Relaxed surfaces of RhGa3O6 (P21/m)

Miller indices refer to the conventional cell with roughly a = 12.3 Å, b = 9.2 Å, c = 5.8 Å, beta = 102.9°. A slab's termination, or an adsorbate's site, needn't be the most stable one. Unless it was free, the lattice is the bulk crystal's, which may come from another functional.

A (100) slab with H2O added as an adsorbate (18 Ga, 2 H, 37 O and 6 Rh atoms), relaxed in r2SCAN with the first 39 atoms held:
63
Lattice="5.818 0 0 0 9.2434 0 0 0 24.5241" pbc="T T F"
O 1.871 0.686 6.006
O 5.164 0.682 5.991
O 1.871 3.936 6.006
O 5.164 3.94 5.991
O 1.857 6.933 6.009
O 5.163 6.933 6.011
Rh 0.609 2.311 6.107
Ga 0.603 5.431 6.269
Ga 0.603 8.434 6.269
Ga 3.522 0.754 6.864
Ga 3.522 3.868 6.864
Ga 3.511 6.933 6.875
O 3.547 2.311 7.878
O 3.502 5.398 7.901
O 3.502 8.467 7.901
O 0.596 2.311 8.071
O 0.588 5.416 8.176
O 0.588 8.449 8.176
Ga 0.676 0.769 9.101
Ga 0.676 3.852 9.101
Ga 0.666 6.933 9.193
Ga 3.478 2.311 9.82
Rh 3.537 5.39 9.939
Rh 3.537 8.475 9.939
O 2.26 0.823 10.004
O 4.876 0.818 10.046
O 2.26 3.799 10.004
O 4.876 3.804 10.046
O 2.257 6.933 10.097
O 4.874 6.933 10.141
O 0.502 2.311 11.927
O 3.703 2.311 11.883
O 0.5 5.444 12.02
O 3.702 5.439 11.978
O 0.5 8.421 12.02
O 3.702 8.426 11.978
Rh 5.04 0.769 12.085
Rh 5.04 3.853 12.085
Ga 5.1 6.933 12.204
Ga 2.095 2.31 12.826
Ga 2.084 5.407 12.925
Ga 2.084 8.457 12.926
O 2.183 0.791 13.847
O 2.182 3.83 13.846
O 2.128 6.932 13.952
O 5.078 0.776 14.128
O 5.077 3.848 14.129
O 5.016 6.934 14.158
Ga 5.073 2.312 15.149
Ga 5.082 5.375 15.161
Ga 5.083 8.492 15.161
Ga 2.166 0.812 15.742
Ga 2.166 3.811 15.742
O 0.909 2.312 16.018
O 3.422 2.312 16.025
O 0.912 5.297 16.026
Rh 2.185 6.933 15.969
O 0.912 8.569 16.028
O 3.456 5.29 16.09
O 3.456 8.577 16.087
O 2.445 6.931 18.04
H 3.038 6.161 18.078
H 3.031 7.705 18.09

A (100) slab with H2O added as an adsorbate (18 Ga, 2 H, 37 O and 6 Rh atoms), relaxed in r2SCAN with the first 39 atoms held:
63
Lattice="5.818 0 0 0 9.2434 0 0 0 24.5241" pbc="T T F"
O 1.871 0.686 6.006
O 5.164 0.682 5.991
O 1.871 3.936 6.006
O 5.164 3.94 5.991
O 1.857 6.933 6.009
O 5.163 6.933 6.011
Rh 0.609 2.311 6.107
Ga 0.603 5.431 6.269
Ga 0.603 8.434 6.269
Ga 3.522 0.754 6.864
Ga 3.522 3.868 6.864
Ga 3.511 6.933 6.875
O 3.547 2.311 7.878
O 3.502 5.398 7.901
O 3.502 8.467 7.901
O 0.596 2.311 8.071
O 0.588 5.416 8.176
O 0.588 8.449 8.176
Ga 0.676 0.769 9.101
Ga 0.676 3.852 9.101
Ga 0.666 6.933 9.193
Ga 3.478 2.311 9.82
Rh 3.537 5.39 9.939
Rh 3.537 8.475 9.939
O 2.26 0.823 10.004
O 4.876 0.818 10.046
O 2.26 3.799 10.004
O 4.876 3.804 10.046
O 2.257 6.933 10.097
O 4.874 6.933 10.141
O 0.502 2.311 11.927
O 3.703 2.311 11.883
O 0.5 5.444 12.02
O 3.702 5.439 11.978
O 0.5 8.421 12.02
O 3.702 8.426 11.978
Rh 5.04 0.769 12.085
Rh 5.04 3.853 12.085
Ga 5.1 6.933 12.204
Ga 2.093 2.33 12.849
Ga 2.082 5.372 12.943
Ga 2.085 8.472 12.91
O 2.172 0.792 13.839
O 2.165 3.826 13.907
O 2.151 6.933 13.947
O 5.076 0.771 14.114
O 5.077 3.845 14.123
O 5.025 6.945 14.133
Ga 5.066 2.304 15.135
Ga 5.052 5.387 15.136
Ga 5.061 8.493 15.152
Ga 2.161 0.804 15.733
Ga 2.19 3.816 15.874
Rh 2.154 6.953 15.908
O 0.884 2.274 16.029
O 3.426 2.285 16.016
O 0.861 5.348 16.029
O 3.427 5.335 16.022
O 0.888 8.562 16.022
O 3.421 8.564 16.032
H 1.219 4.574 17.949
O 1.861 3.849 18.025
H 1.311 3.052 18.058

A (100) slab with NH3 added as an adsorbate (18 Ga, 3 H, 1 N, 36 O and 6 Rh atoms), relaxed in r2SCAN with the first 39 atoms held:
64
Lattice="5.818 0 0 0 9.2434 0 0 0 24.5241" pbc="T T F"
O 1.871 0.686 6.006
O 5.164 0.682 5.991
O 1.871 3.936 6.006
O 5.164 3.94 5.991
O 1.857 6.933 6.009
O 5.163 6.933 6.011
Rh 0.609 2.311 6.107
Ga 0.603 5.431 6.269
Ga 0.603 8.434 6.269
Ga 3.522 0.754 6.864
Ga 3.522 3.868 6.864
Ga 3.511 6.933 6.875
O 3.547 2.311 7.878
O 3.502 5.398 7.901
O 3.502 8.467 7.901
O 0.596 2.311 8.071
O 0.588 5.416 8.176
O 0.588 8.449 8.176
Ga 0.676 0.769 9.101
Ga 0.676 3.852 9.101
Ga 0.666 6.933 9.193
Ga 3.478 2.311 9.82
Rh 3.537 5.39 9.939
Rh 3.537 8.475 9.939
O 2.26 0.823 10.004
O 4.876 0.818 10.046
O 2.26 3.799 10.004
O 4.876 3.804 10.046
O 2.257 6.933 10.097
O 4.874 6.933 10.141
O 0.502 2.311 11.927
O 3.703 2.311 11.883
O 0.5 5.444 12.02
O 3.702 5.439 11.978
O 0.5 8.421 12.02
O 3.702 8.426 11.978
Rh 5.04 0.769 12.085
Rh 5.04 3.853 12.085
Ga 5.1 6.933 12.204
Ga 2.094 2.309 12.824
Ga 2.084 5.413 12.927
Ga 2.084 8.449 12.928
O 2.169 0.788 13.848
O 2.169 3.83 13.846
O 2.146 6.931 13.952
O 5.072 0.774 14.131
O 5.072 3.846 14.131
O 5.02 6.933 14.162
Ga 5.06 2.309 15.15
Ga 5.054 5.373 15.162
Ga 5.053 8.491 15.165
Ga 2.149 0.805 15.74
Ga 2.15 3.811 15.738
O 0.894 2.309 16.03
O 3.409 2.309 16.029
Rh 2.15 6.929 16.004
O 0.873 5.288 16.063
O 3.426 5.284 16.082
O 0.873 8.572 16.065
O 3.425 8.577 16.085
N 2.188 6.923 18.031
H 2.706 6.101 18.329
H 2.661 7.767 18.341
H 1.249 6.896 18.414

A (100) slab (18 Ga, 36 O and 6 Rh atoms), relaxed in HSE06+D4 with the first 39 atoms held:
60
Lattice="5.818 0 0 0 9.2434 0 0 0 24.5241" pbc="T T F"
O 1.871 0.686 6.006
O 5.164 0.682 5.991
O 1.871 3.936 6.006
O 5.164 3.94 5.991
O 1.857 6.933 6.009
O 5.163 6.933 6.011
Rh 0.609 2.311 6.107
Ga 0.603 5.431 6.269
Ga 0.603 8.434 6.269
Ga 3.522 0.754 6.864
Ga 3.522 3.868 6.864
Ga 3.511 6.933 6.875
O 3.547 2.311 7.878
O 3.502 5.398 7.901
O 3.502 8.467 7.901
O 0.596 2.311 8.071
O 0.588 5.416 8.176
O 0.588 8.449 8.176
Ga 0.676 0.769 9.101
Ga 0.676 3.852 9.101
Ga 0.666 6.933 9.193
Ga 3.478 2.311 9.82
Rh 3.537 5.39 9.939
Rh 3.537 8.475 9.939
O 2.26 0.823 10.004
O 4.876 0.818 10.046
O 2.26 3.799 10.004
O 4.876 3.804 10.046
O 2.257 6.933 10.097
O 4.874 6.933 10.141
O 0.502 2.311 11.927
O 3.703 2.311 11.883
O 0.5 5.444 12.02
O 3.702 5.439 11.978
O 0.5 8.421 12.02
O 3.702 8.426 11.978
Rh 5.04 0.769 12.085
Rh 5.04 3.853 12.085
Ga 5.1 6.933 12.204
Ga 2.093 2.311 12.803
Ga 2.084 5.392 12.898
Ga 2.084 8.473 12.898
O 2.172 0.795 13.81
O 2.172 3.827 13.81
O 2.159 6.933 13.92
O 5.075 0.776 14.096
O 5.075 3.845 14.096
O 5.027 6.933 14.123
Ga 5.065 2.311 15.111
Ga 5.055 5.375 15.119
Ga 5.055 8.49 15.119
Ga 2.156 0.807 15.702
Ga 2.156 3.815 15.702
Rh 2.151 6.933 15.861
O 0.904 2.311 15.964
O 3.412 2.311 15.966
O 0.896 5.32 15.954
O 3.407 5.315 15.972
O 0.896 8.545 15.954
O 3.407 8.55 15.972

A (100) slab with H2O added as an adsorbate (18 Ga, 2 H, 37 O and 6 Rh atoms), relaxed in HSE06+D4 with the first 39 atoms held:
63
Lattice="5.818 0 0 0 9.2434 0 0 0 24.5241" pbc="T T F"
O 1.871 0.686 6.006
O 5.164 0.682 5.991
O 1.871 3.936 6.006
O 5.164 3.94 5.991
O 1.857 6.933 6.009
O 5.163 6.933 6.011
Rh 0.609 2.311 6.107
Ga 0.603 5.431 6.269
Ga 0.603 8.434 6.269
Ga 3.522 0.754 6.864
Ga 3.522 3.868 6.864
Ga 3.511 6.933 6.875
O 3.547 2.311 7.878
O 3.502 5.398 7.901
O 3.502 8.467 7.901
O 0.596 2.311 8.071
O 0.588 5.416 8.176
O 0.588 8.449 8.176
Ga 0.676 0.769 9.101
Ga 0.676 3.852 9.101
Ga 0.666 6.933 9.193
Ga 3.478 2.311 9.82
Rh 3.537 5.39 9.939
Rh 3.537 8.475 9.939
O 2.26 0.823 10.004
O 4.876 0.818 10.046
O 2.26 3.799 10.004
O 4.876 3.804 10.046
O 2.257 6.933 10.097
O 4.874 6.933 10.141
O 0.502 2.311 11.927
O 3.703 2.311 11.883
O 0.5 5.444 12.02
O 3.702 5.439 11.978
O 0.5 8.421 12.02
O 3.702 8.426 11.978
Rh 5.04 0.769 12.085
Rh 5.04 3.853 12.085
Ga 5.1 6.933 12.204
Ga 2.094 2.311 12.8
Ga 2.084 5.409 12.902
Ga 2.084 8.456 12.902
O 2.182 0.791 13.808
O 2.182 3.831 13.808
O 2.128 6.933 13.919
O 5.077 0.775 14.1
O 5.077 3.847 14.1
O 5.015 6.932 14.135
Ga 5.071 2.311 15.11
Ga 5.083 5.374 15.122
Ga 5.082 8.491 15.122
Ga 2.165 0.808 15.692
Ga 2.165 3.813 15.692
Rh 2.185 6.932 15.914
O 0.91 2.311 15.967
O 3.419 2.311 15.974
O 0.919 5.307 15.966
O 3.449 5.3 16.029
O 0.919 8.557 15.966
O 3.448 8.565 16.028
H 3.04 6.161 18.009
O 2.449 6.93 17.969
H 3.033 7.703 18.016

A (100) slab with NH3 added as an adsorbate (18 Ga, 3 H, 1 N, 36 O and 6 Rh atoms), relaxed in HSE06+D4 with the first 39 atoms held:
64
Lattice="5.818 0 0 0 9.2434 0 0 0 24.5241" pbc="T T F"
O 1.871 0.686 6.006
O 5.164 0.682 5.991
O 1.871 3.936 6.006
O 5.164 3.94 5.991
O 1.857 6.933 6.009
O 5.163 6.933 6.011
Rh 0.609 2.311 6.107
Ga 0.603 5.431 6.269
Ga 0.603 8.434 6.269
Ga 3.522 0.754 6.864
Ga 3.522 3.868 6.864
Ga 3.511 6.933 6.875
O 3.547 2.311 7.878
O 3.502 5.398 7.901
O 3.502 8.467 7.901
O 0.596 2.311 8.071
O 0.588 5.416 8.176
O 0.588 8.449 8.176
Ga 0.676 0.769 9.101
Ga 0.676 3.852 9.101
Ga 0.666 6.933 9.193
Ga 3.478 2.311 9.82
Rh 3.537 5.39 9.939
Rh 3.537 8.475 9.939
O 2.26 0.823 10.004
O 4.876 0.818 10.046
O 2.26 3.799 10.004
O 4.876 3.804 10.046
O 2.257 6.933 10.097
O 4.874 6.933 10.141
O 0.502 2.311 11.927
O 3.703 2.311 11.883
O 0.5 5.444 12.02
O 3.702 5.439 11.978
O 0.5 8.421 12.02
O 3.702 8.426 11.978
Rh 5.04 0.769 12.085
Rh 5.04 3.853 12.085
Ga 5.1 6.933 12.204
Ga 2.093 2.311 12.797
Ga 2.085 5.415 12.902
Ga 2.085 8.45 12.902
O 2.172 0.79 13.809
O 2.172 3.832 13.809
O 2.147 6.933 13.916
O 5.075 0.775 14.103
O 5.075 3.846 14.103
O 5.022 6.932 14.137
Ga 5.065 2.311 15.112
Ga 5.065 5.374 15.124
Ga 5.065 8.491 15.124
Ga 2.157 0.805 15.687
Ga 2.157 3.816 15.687
Rh 2.165 6.932 15.944
O 0.903 2.311 15.978
O 3.413 2.311 15.981
O 0.892 5.303 16
O 3.43 5.294 16.023
O 0.892 8.561 16
O 3.43 8.57 16.023
N 2.246 6.93 17.958
H 2.768 6.106 18.236
H 2.747 7.765 18.243
H 1.327 6.916 18.38
